Relaxed structures from a DFT study of the ligand transfer F* + SnCl4 → Cl* + SnFCl3, which hands Cl to a top Al atom (originally bonded to 2 O and 2 F) on amorphous Al2O3 with 7.2 F per nm²

They can include metastable forms and reference structures, such as a clean host or a free molecule. Learned potentials proposed many of the starting structures, and made any amorphous part.

A slab (Al36Cl4F8H6O53Sn), relaxed in r2SCAN+rVV10 with the first 52 atoms held:
108
Lattice="10.3634 0 0 -0.0736 10.699 0 0 0 27.5" pbc="T T F"
H 0.559 4.656 6
H 9.607 0.713 6.199
H 5.632 10.403 6.731
O 0.467 5.129 6.829
O 9.748 10.666 6.761
H 9.216 6.821 7.071
O 5.081 10.394 7.52
H 5.85 3.325 7.611
H 1.074 0.032 7.696
O 8.667 6.339 7.703
O 9.895 2.857 7.856
O 7.309 9.059 7.923
O 7.394 1.112 8.008
O 5.21 2.731 8.013
O 2.407 3.369 8.13
Al 9.449 4.684 8.081
Al 1.776 5.05 8.104
O 2.843 6.349 8.106
Al 8.641 10.293 8.097
O 1.708 0.529 8.281
Al 1.059 2.227 8.485
Al 5.694 1.061 8.626
O 7.882 4.029 8.639
O 9.609 8.793 8.656
Al 8.473 2.212 8.85
Al 5.698 9.097 8.78
Al 8.071 7.672 8.858
O 3.776 9.044 9.201
Al 3.864 3.176 9.336
O 0.419 4.942 9.326
O 9.387 0.712 9.424
Al 3.141 7.388 9.432
O 4.031 1.361 9.509
O 6.329 7.542 9.528
Al 2.936 10.63 9.5
O 5.972 10.427 9.972
Al 6.879 4.149 10.114
O 0.801 2.328 10.245
O 5.134 4.168 10.174
Al 10.305 8.272 10.16
O 1.593 7.613 10.329
O 9.011 7.104 10.36
O 7.605 2.534 10.503
O 2.728 4.054 10.619
Al 0.226 0.58 10.739
O 4.096 6.629 10.674
Al 0.954 4.024 10.781
O 1.936 10.629 10.955
O 7.274 5.504 11.122
Al 5.875 6.843 11.183
O 9.971 9.604 11.252
Al 4.009 4.947 11.604
Al 5.912 10.114 11.641
Al 8.889 5.893 11.677
O 10.026 4.489 11.9
Al 1.987 7.337 12.039
Al 8.102 1.856 12.082
O 6.338 8.449 12.196
O 9.807 1.289 12.25
O 2.361 5.734 12.408
O 6.96 0.577 12.538
O 4.436 10.573 12.549
O 5.283 5.869 12.578
O 0.317 7.495 12.699
Al 2.587 10.453 12.69
Al 10.044 9.178 12.934
O 2.827 8.536 13.044
O 8.027 3.171 13.249
O 3.715 3.951 13.202
O 2.305 1.521 13.259
O 8.686 5.893 13.494
O 0.95 10.197 13.553
Al 0.543 1.221 13.725
Al 9.614 4.154 13.74
Al 5.529 0.52 13.91
Al 7.024 8.536 13.892
O 8.768 8.561 13.92
Al 2.41 4.956 14.025
O 5.485 2.266 14.102
Al 3.632 2.422 14.084
Al 5.17 5.901 14.29
Al 10.127 6.827 14.318
O 0.659 5.243 14.368
O -0.013 2.662 14.578
Al 6.913 3.135 14.654
O 6.469 7.112 14.748
Al 2.855 7.924 14.726
F 9.399 0.289 14.827
O 3.488 6.261 14.792
O 6.528 10.056 14.766
F 4.003 0.7 14.9
O 6.216 4.711 15.061
Al 7.696 5.796 15.083
F 1.143 7.739 15.172
F 2.678 3.43 15.251
O 8.614 4.285 15.445
Al 7.904 0.135 15.71
F 3.702 8.904 15.729
O 7.701 1.903 15.783
F 9.047 6.773 15.789
Al 9.274 2.772 15.998
Cl 1.595 0.705 16.647
F 8.136 10.055 17.118
F 9.947 2.601 17.518
Cl 1.53 4.837 17.68
Cl 4.365 2.609 17.819
Sn 2.031 2.592 17.97
Cl 1.498 2.005 20.12

A slab (Al36Cl4F8H6O53Sn), relaxed in r2SCAN+rVV10 with the first 52 atoms held:
108
Lattice="10.3634 0 0 -0.0736 10.699 0 0 0 27.5" pbc="T T F"
H 0.559 4.656 6
H 9.607 0.713 6.199
H 5.632 10.403 6.731
O 0.467 5.129 6.829
O 9.748 10.666 6.761
H 9.216 6.821 7.071
O 5.081 10.394 7.52
H 5.85 3.325 7.611
H 1.074 0.032 7.696
O 8.667 6.339 7.703
O 9.895 2.857 7.856
O 7.309 9.059 7.923
O 7.394 1.112 8.008
O 5.21 2.731 8.013
O 2.407 3.369 8.13
Al 9.449 4.684 8.081
Al 1.776 5.05 8.104
O 2.843 6.349 8.106
Al 8.641 10.293 8.097
O 1.708 0.529 8.281
Al 1.059 2.227 8.485
Al 5.694 1.061 8.626
O 7.882 4.029 8.639
O 9.609 8.793 8.656
Al 8.473 2.212 8.85
Al 5.698 9.097 8.78
Al 8.071 7.672 8.858
O 3.776 9.044 9.201
Al 3.864 3.176 9.336
O 0.419 4.942 9.326
O 9.387 0.712 9.424
Al 3.141 7.388 9.432
O 4.031 1.361 9.509
O 6.329 7.542 9.528
Al 2.936 10.63 9.5
O 5.972 10.427 9.972
Al 6.879 4.149 10.114
O 0.801 2.328 10.245
O 5.134 4.168 10.174
Al 10.305 8.272 10.16
O 1.593 7.613 10.329
O 9.011 7.104 10.36
O 7.605 2.534 10.503
O 2.728 4.054 10.619
Al 0.226 0.58 10.739
O 4.096 6.629 10.674
Al 0.954 4.024 10.781
O 1.936 10.629 10.955
O 7.274 5.504 11.122
Al 5.875 6.843 11.183
O 9.971 9.604 11.252
Al 4.009 4.947 11.604
Al 5.926 10.089 11.646
Al 8.881 5.891 11.706
O 10.034 4.487 11.908
Al 1.967 7.351 12.041
Al 8.092 1.837 12.061
O 9.812 1.296 12.227
O 6.356 8.438 12.224
O 2.364 5.765 12.421
O 6.99 0.538 12.537
O 5.285 5.885 12.581
O 4.454 10.549 12.572
O 0.305 7.516 12.726
Al 2.613 10.438 12.683
O 2.789 8.567 13.043
Al 10.042 9.202 12.951
O 3.698 3.962 13.149
O 2.382 1.531 13.187
O 8.032 3.161 13.193
O 8.708 5.905 13.53
Al 0.655 1.314 13.57
O 0.907 10.272 13.601
Al 9.6 4.117 13.766
Al 5.56 0.547 13.9
O 5.481 2.3 13.915
Al 7.045 8.569 13.944
Al 3.672 2.459 14.047
Al 2.451 4.956 14.024
O 8.766 8.733 13.982
Al 5.232 5.962 14.292
Al 10.185 6.749 14.318
O 0.693 5.171 14.361
O 10.32 2.535 14.569
Al 6.878 3.17 14.557
Al 2.877 7.93 14.72
O 3.531 6.281 14.789
O 6.536 7.123 14.806
O 6.495 10.076 14.819
F 4.037 0.815 14.947
O 6.202 4.713 15.035
F 2.741 3.452 15.232
F 1.181 7.696 15.165
Al 7.722 5.744 15.267
O 8.632 4.166 15.372
O 7.438 1.924 15.724
F 3.697 8.967 15.685
F 9.157 6.754 15.794
Al 9.16 2.512 15.948
F 9.338 0.52 15.979
Al 7.589 0.188 16.056
F 7.24 10.23 17.528
F 9.508 2.84 17.572
Cl 1.105 5.058 17.63
Cl 7.403 5.414 17.796
Sn 9.514 4.953 18.845
Cl 9.648 6.96 19.993
Cl 9.214 3.402 20.499

A slab (Al36Cl4F8H6O53Sn), relaxed in r2SCAN+rVV10 with the first 52 atoms held:
108
Lattice="10.3634 0 0 -0.0736 10.699 0 0 0 27.5" pbc="T T F"
H 0.559 4.656 6
H 9.607 0.713 6.199
H 5.632 10.403 6.731
O 0.467 5.129 6.829
O 9.748 10.666 6.761
H 9.216 6.821 7.071
O 5.081 10.394 7.52
H 5.85 3.325 7.611
H 1.074 0.032 7.696
O 8.667 6.339 7.703
O 9.895 2.857 7.856
O 7.309 9.059 7.923
O 7.394 1.112 8.008
O 5.21 2.731 8.013
O 2.407 3.369 8.13
Al 9.449 4.684 8.081
Al 1.776 5.05 8.104
O 2.843 6.349 8.106
Al 8.641 10.293 8.097
O 1.708 0.529 8.281
Al 1.059 2.227 8.485
Al 5.694 1.061 8.626
O 7.882 4.029 8.639
O 9.609 8.793 8.656
Al 8.473 2.212 8.85
Al 5.698 9.097 8.78
Al 8.071 7.672 8.858
O 3.776 9.044 9.201
Al 3.864 3.176 9.336
O 0.419 4.942 9.326
O 9.387 0.712 9.424
Al 3.141 7.388 9.432
O 4.031 1.361 9.509
O 6.329 7.542 9.528
Al 2.936 10.63 9.5
O 5.972 10.427 9.972
Al 6.879 4.149 10.114
O 0.801 2.328 10.245
O 5.134 4.168 10.174
Al 10.305 8.272 10.16
O 1.593 7.613 10.329
O 9.011 7.104 10.36
O 7.605 2.534 10.503
O 2.728 4.054 10.619
Al 0.226 0.58 10.739
O 4.096 6.629 10.674
Al 0.954 4.024 10.781
O 1.936 10.629 10.955
O 7.274 5.504 11.122
Al 5.875 6.843 11.183
O 9.971 9.604 11.252
Al 4.009 4.947 11.604
Al 5.898 10.134 11.645
Al 8.884 5.892 11.701
O 10.034 4.491 11.908
Al 2 7.347 12.037
Al 8.092 1.865 12.086
O 6.304 8.461 12.176
O 9.794 1.278 12.252
O 2.384 5.753 12.432
O 6.946 0.597 12.542
O 5.293 5.856 12.569
O 4.429 10.602 12.565
O 0.328 7.508 12.72
Al 2.591 10.456 12.689
Al 10.041 9.187 12.937
O 2.844 8.551 13.033
O 3.726 3.927 13.162
O 2.32 1.53 13.253
O 8.034 3.177 13.257
O 8.738 5.892 13.537
O 0.944 10.216 13.557
Al 0.574 1.244 13.673
Al 9.617 4.139 13.764
Al 5.521 0.542 13.927
Al 7.002 8.557 13.859
O 8.714 8.72 13.895
Al 2.475 4.935 14.032
O 5.489 2.283 14.134
Al 3.641 2.436 14.095
Al 5.247 5.898 14.28
Al 10.244 6.741 14.305
O 0.723 5.174 14.383
O -0.01 2.625 14.558
Al 6.938 3.138 14.675
O 6.521 7.114 14.702
Al 2.939 7.91 14.702
O 3.562 6.248 14.789
O 6.494 10.062 14.759
F 3.973 0.739 14.936
O 6.258 4.715 15.096
F 1.241 7.686 15.143
F 9.541 0.249 15.187
Al 7.74 5.824 15.247
F 2.751 3.469 15.266
O 8.659 4.255 15.487
Al 7.904 0.077 15.709
F 3.768 8.906 15.705
O 7.696 1.849 15.756
F 9.207 6.82 15.754
Al 9.306 2.689 16.008
F 7.844 9.793 17.077
F 9.968 2.342 17.466
Cl 7.069 6.581 17.639
Cl 0.145 8.842 17.918
Sn 8.518 8.105 18.797
Cl 7.18 9.523 19.996
Cl 9.274 6.571 20.357

A slab (Al36ClF7H6O53), relaxed in r2SCAN+rVV10 with the first 52 atoms held:
103
Lattice="10.3634 0 0 -0.0736 10.699 0 0 0 27.5" pbc="T T F"
H 0.559 4.656 6
H 9.607 0.713 6.199
H 5.632 10.403 6.731
O 0.467 5.129 6.829
O 9.748 10.666 6.761
H 9.216 6.821 7.071
O 5.081 10.394 7.52
H 5.85 3.325 7.611
H 1.074 0.032 7.696
O 8.667 6.339 7.703
O 9.895 2.857 7.856
O 7.309 9.059 7.923
O 7.394 1.112 8.008
O 5.21 2.731 8.013
O 2.407 3.369 8.13
Al 9.449 4.684 8.081
Al 1.776 5.05 8.104
O 2.843 6.349 8.106
Al 8.641 10.293 8.097
O 1.708 0.529 8.281
Al 1.059 2.227 8.485
Al 5.694 1.061 8.626
O 7.882 4.029 8.639
O 9.609 8.793 8.656
Al 8.473 2.212 8.85
Al 5.698 9.097 8.78
Al 8.071 7.672 8.858
O 3.776 9.044 9.201
Al 3.864 3.176 9.336
O 0.419 4.942 9.326
O 9.387 0.712 9.424
Al 3.141 7.388 9.432
O 4.031 1.361 9.509
O 6.329 7.542 9.528
Al 2.936 10.63 9.5
O 5.972 10.427 9.972
Al 6.879 4.149 10.114
O 0.801 2.328 10.245
O 5.134 4.168 10.174
Al 10.305 8.272 10.16
O 1.593 7.613 10.329
O 9.011 7.104 10.36
O 7.605 2.534 10.503
O 2.728 4.054 10.619
Al 0.226 0.58 10.739
O 4.096 6.629 10.674
Al 0.954 4.024 10.781
O 1.936 10.629 10.955
O 7.274 5.504 11.122
Al 5.875 6.843 11.183
O 9.971 9.604 11.252
Al 4.009 4.947 11.604
Al 5.908 10.122 11.649
Al 8.89 5.892 11.679
O 10.033 4.493 11.903
Al 1.988 7.334 12.038
Al 8.093 1.861 12.081
O 9.795 1.282 12.242
O 6.34 8.455 12.198
O 2.365 5.735 12.417
O 6.952 0.589 12.541
O 5.286 5.871 12.578
O 4.435 10.578 12.574
O 0.319 7.494 12.7
Al 2.589 10.452 12.691
Al 10.048 9.175 12.932
O 2.824 8.539 13.039
O 8.029 3.181 13.238
O 3.721 3.947 13.185
O 2.312 1.521 13.267
O 8.696 5.894 13.498
O 0.947 10.206 13.548
Al 0.544 1.232 13.685
Al 9.625 4.152 13.745
Al 5.524 0.528 13.935
Al 7.029 8.541 13.896
O 8.772 8.577 13.925
Al 2.424 4.948 14.033
O 5.483 2.273 14.118
Al 3.63 2.44 14.099
Al 5.185 5.904 14.29
Al 10.138 6.825 14.322
O 0.671 5.245 14.384
O 0.002 2.655 14.546
Al 6.931 3.133 14.652
O 6.485 7.109 14.75
Al 2.865 7.924 14.719
O 3.503 6.263 14.796
O 6.539 10.064 14.767
F 9.467 0.285 14.945
F 3.984 0.734 14.947
O 6.227 4.709 15.066
Al 7.711 5.786 15.087
F 1.152 7.746 15.169
F 2.708 3.474 15.259
O 8.63 4.265 15.445
Al 7.917 0.126 15.744
F 3.709 8.915 15.713
O 7.704 1.891 15.753
F 9.061 6.764 15.792
Al 9.307 2.735 15.993
F 10.009 2.407 17.433
Cl 8.119 9.803 17.535
